Relaxed surfaces of Ba2LiOsO6 (Fm-3m)

Miller indices refer to the conventional cell with roughly a = 8.1 Å. A slab's termination, or an adsorbate's site, needn't be the most stable one. Unless it was free, the lattice is the bulk crystal's, which may come from another functional.

A (111) slab (12 Ba, 6 Li, 36 O and 6 Os atoms, net moment 6 μB), relaxed in r2SCAN:
60
Lattice="5.7267 0 0 0 9.9189 0 0 0 29.8275" pbc="T T F"
Li 0 9.889 8.485
O 1.502 0.819 9.088
O 4.225 0.819 9.088
O 2.863 3.126 9.118
O 0 8.177 9.121
Ba 0 3.332 9.195
O 1.342 5.861 9.206
O 4.385 5.861 9.206
Ba 2.863 8.2 9.203
Os 2.863 1.631 10.139
Os 0 6.605 10.199
O 2.863 0.11 11.26
O 1.514 2.405 11.264
O 4.212 2.405 11.264
O 0 5.054 11.328
O 1.327 7.405 11.322
O 4.399 7.405 11.322
Ba 2.863 4.936 11.404
Ba 0 0.008 11.48
Li 0 3.314 12.593
Li 2.863 8.235 12.614
Ba 2.863 1.661 13.703
Ba 0 6.607 13.722
O 0 1.547 13.822
O 1.528 4.184 13.826
O 4.198 4.184 13.826
O 2.863 6.498 13.823
O 1.338 9.151 13.825
O 4.388 9.151 13.825
Os 0 0 14.914
Os 2.863 4.959 14.914
O 1.338 0.768 16.002
O 4.388 0.768 16.002
O 2.863 3.421 16.004
O 1.528 5.735 16.001
O 4.198 5.735 16.001
O 0 8.372 16.006
Ba 0 3.312 16.105
Ba 2.863 8.258 16.124
Li 2.863 1.684 17.213
Li 0 6.605 17.235
Ba 0 9.911 18.348
Ba 2.863 4.983 18.424
O 1.327 2.514 18.505
O 4.399 2.514 18.505
O 0 4.865 18.499
O 1.514 7.514 18.564
O 4.212 7.514 18.564
O 2.863 9.809 18.568
Os 0 3.314 19.629
Os 2.863 8.287 19.689
Ba 2.863 1.719 20.625
O 1.342 4.058 20.622
O 4.385 4.058 20.622
Ba 0 6.587 20.633
O 0 1.742 20.707
O 2.863 6.793 20.709
O 1.502 9.1 20.739
O 4.225 9.1 20.739
Li 0 0.03 21.343

A (110) slab (8 Ba, 4 Li, 24 O and 4 Os atoms, net moment 4 μB), relaxed in r2SCAN:
40
Lattice="5.7267 0 0 0 8.0988 0 0 0 27.0594" pbc="T T F"
O 1.473 0 8.015
O 4.254 0 8.015
Os 2.863 0 9.134
O 2.863 1.9 9.227
O 2.863 6.199 9.227
Ba 0 1.895 9.364
Ba 0 6.204 9.364
Li 2.863 4.049 9.627
O 1.552 0 10.592
O 4.175 0 10.592
O 1.316 4.049 10.659
O 4.411 4.049 10.659
Ba 2.863 1.971 12.102
O 0 2.156 12.06
Os 0 4.049 12.064
O 0 5.943 12.06
Ba 2.863 6.127 12.102
Li 0 0 12.181
O 1.356 4.049 13.378
O 4.371 4.049 13.378
O 1.508 0 13.682
O 4.219 0 13.682
Li 2.863 4.049 14.878
Os 2.863 0 14.995
O 2.863 1.894 14.999
Ba 0 2.078 14.958
Ba 0 6.021 14.958
O 2.863 6.205 14.999
O 1.547 0 16.401
O 4.18 0 16.401
O 1.311 4.049 16.468
O 4.415 4.049 16.468
Li 0 0 17.432
Ba 2.863 2.155 17.695
Ba 2.863 5.944 17.695
O 0 2.149 17.833
O 0 5.949 17.833
Os 0 4.049 17.925
O 1.39 4.049 19.044
O 4.336 4.049 19.044

A (331) slab (12 Ba, 6 Li, 36 O and 6 Os atoms, net moment 6 μB), relaxed in r2SCAN with the first 21 atoms held:
60
Lattice="5.7267 0 0 2.8633 12.481 0 0 0 27.688" pbc="T T F"
Li 0 0 11.986
O 1.335 4.248 12.356
O 4.392 4.248 12.356
O 2.863 10.377 12.482
Ba 5.727 10.51 12.451
Os 2.863 8.54 12.915
O 2.863 6.703 13.348
Ba 5.727 6.569 13.38
O 1.529 0.351 13.474
O 4.198 0.351 13.474
Li 2.863 4.598 13.844
O 4.198 8.846 14.214
O 7.255 8.846 14.214
O 2.863 2.494 14.34
Ba 5.727 2.628 14.309
Os 2.863 0.657 14.773
Ba 2.863 11.167 15.238
O 5.727 11.301 15.206
O 1.335 4.949 15.332
O 4.392 4.949 15.332
Li 5.727 9.197 15.702
O 4.348 11.464 7.993
O 7.106 11.464 7.993
O 2.863 1.068 8.792
Ba 5.727 1.283 8.855
Os 5.727 11.739 9.09
O 5.727 9.922 9.644
O 1.335 3.654 9.805
O 4.392 3.654 9.805
Ba 2.863 9.98 9.773
Li 5.727 7.95 10.529
O 4.406 12.07 10.503
O 7.048 12.07 10.503
O 5.727 5.835 10.644
Ba 2.863 5.777 10.724
Os 5.727 3.964 11.011
Ba 2.863 1.908 11.497
O 5.727 2.093 11.451
O 4.181 8.212 11.545
O 7.273 8.212 11.545
O 1.543 0.988 16.145
O 4.184 0.988 16.145
Ba 2.863 7.313 16.099
O 5.727 7.084 16.252
Os 5.727 5.234 16.673
Ba 2.863 3.402 16.924
O 5.727 3.397 17.072
Li 5.727 1.172 17.185
O 4.179 9.571 17.165
O 7.274 9.571 17.165
Ba 5.727 11.679 17.917
O 1.366 5.574 17.959
O 4.36 5.574 17.959
O 2.863 11.753 18.064
Os 2.863 9.917 18.579
Li 2.863 6.184 18.849
Ba 5.727 7.962 18.811
O 2.863 8.027 18.928
O 4.259 10.153 19.667
O 7.195 10.153 19.667

A (111) slab (6 Ba, 3 Li, 18 O and 3 Os atoms, net moment 2.9 μB), relaxed in r2SCAN with the first 10 atoms held:
30
Lattice="5.7267 0 0 -2.8633 4.9595 0 0 0 28.6585" pbc="T T F"
Li 0 3.306 12.576
Ba 2.863 1.653 13.745
O 0 1.541 13.824
O -1.529 4.189 13.824
O 1.529 4.189 13.824
Os 0 0 14.914
O 1.335 0.771 16.003
O 4.392 0.771 16.003
O 2.863 3.418 16.003
Ba 0 3.306 16.083
Li 0 0 8.499
O 1.5 0.866 9.098
O 4.226 0.866 9.098
O 2.863 3.227 9.098
Ba 0 3.306 9.218
Os 2.863 1.653 10.168
O 2.863 0.1 11.276
O 1.519 2.43 11.276
O 4.208 2.43 11.276
Ba 0 0 11.488
Li 2.863 1.653 17.228
Ba 0 0 18.417
O -1.333 2.536 18.502
O 1.333 2.536 18.502
O 0 4.846 18.502
Os 0 3.306 19.64
O 0 1.773 20.633
O -1.327 4.073 20.633
O 1.327 4.073 20.633
Ba 2.863 1.653 20.653

A (210) slab (12 Ba, 6 Li, 36 O and 6 Os atoms, net moment 6 μB), relaxed in r2SCAN with the first 29 atoms held:
60
Lattice="8.0988 0 0 -4.0494 9.0547 0 0 0 27.387" pbc="T T F"
O 4.049 8.932 11.399
O 4.049 0.123 11.522
Ba -2.025 4.527 11.461
Ba 2.025 4.527 11.461
O 4.049 6.4 12.243
Li 0 1.811 12.366
O 2.162 1.811 12.366
Os 4.049 1.811 12.366
O 5.937 1.811 12.366
O 0 6.277 12.489
O 4.049 3.499 13.21
O 0 3.745 13.333
Ba -2.025 8.149 13.271
Ba 2.025 8.149 13.271
O 4.049 0.967 14.054
O -1.887 5.433 14.177
Os 0 5.433 14.177
O 1.887 5.433 14.177
Li 4.049 5.433 14.177
O 0 0.844 14.3
O 0 7.121 15.021
Ba 2.025 2.716 15.082
Ba 6.074 2.716 15.082
O 4.049 7.366 15.144
O 0 4.589 15.865
Os 0 0 15.988
O 1.887 0 15.988
Li 4.049 0 15.988
O 6.211 0 15.988
O 0 3.309 7.097
Os 0 3.681 8.761
O 1.871 3.529 8.909
O 6.228 3.529 8.909
Li 4.049 3.81 9.046
O 4.049 8.188 8.976
O 0 5.301 9.502
Ba 1.998 0.839 9.808
Ba 6.1 0.839 9.808
O 4.049 5.548 9.777
O 0 2.471 10.19
Os 4.049 7.207 10.5
O 4.049 2.6 10.6
O -2.161 7.263 10.592
O 2.161 7.263 10.592
Li 0 7.145 10.804
O 4.049 4.458 16.144
O 0 1.71 16.897
O 4.049 1.976 16.875
Ba -2.005 6.387 16.893
Ba 2.005 6.387 16.893
Li 0 3.486 17.42
O 4.049 8.258 17.708
O 2.15 3.617 17.814
O 5.949 3.617 17.814
Os 4.049 3.674 17.877
O 0 8.169 17.977
Ba 2.215 0.825 18.462
Ba 5.883 0.825 18.462
O 4.049 5.3 18.601
O 4.049 2.602 19.355

A (311) slab (10 Ba, 5 Li, 30 O and 5 Os atoms, net moment 5 μB), relaxed in r2SCAN with the first 16 atoms held:
50
Lattice="5.7267 0 0 -2.8633 9.4967 0 0 0 27.968" pbc="T T F"
Li 0 5.18 12.132
O 2.863 1.785 12.618
Ba 0 1.727 12.742
O -1.529 6.563 12.784
O 1.529 6.563 12.784
Os 2.863 7.77 13.353
O -1.529 8.977 13.922
O 1.529 8.977 13.922
Ba 2.863 4.317 13.963
O 0 4.258 14.087
Li 2.863 0.863 14.574
O 2.863 6.965 15.06
O 1.335 2.246 15.226
O 4.392 2.246 15.226
Ba 0 6.907 15.184
Os 0 3.453 15.795
O 0.423 7.335 6.808
O -1.16 5.727 8.015
Os -0.15 7.152 8.409
O -1.415 8.256 8.876
O 1.25 8.043 9.121
Ba -0.076 3.397 9.203
O 2.78 3.419 9.257
O 0.212 6.038 9.926
Li 5.661 0.035 9.963
O 4.204 1.374 10.34
O 1.449 1.364 10.383
Ba 2.867 5.991 10.388
Os 2.824 2.558 10.881
O 4.199 3.813 11.436
O 1.488 3.803 11.488
O 2.876 8.563 11.605
Ba 0.008 8.691 11.581
Ba 2.862 9.449 16.342
O -1.334 4.666 16.373
O 1.335 4.667 16.371
O -0.001 9.491 16.607
Li 2.863 5.972 17.06
O 0 2.677 17.621
O -1.344 7.466 17.639
O 1.342 7.466 17.64
Ba 2.863 2.729 17.68
Os 0 8.689 18.293
Ba 0 5.264 18.666
O 1.505 0.358 18.88
O 4.221 0.357 18.88
Li 0 1.385 18.954
O 2.863 5.146 19.03
Ba 2.863 7.497 19.806
O 0 7.713 19.88
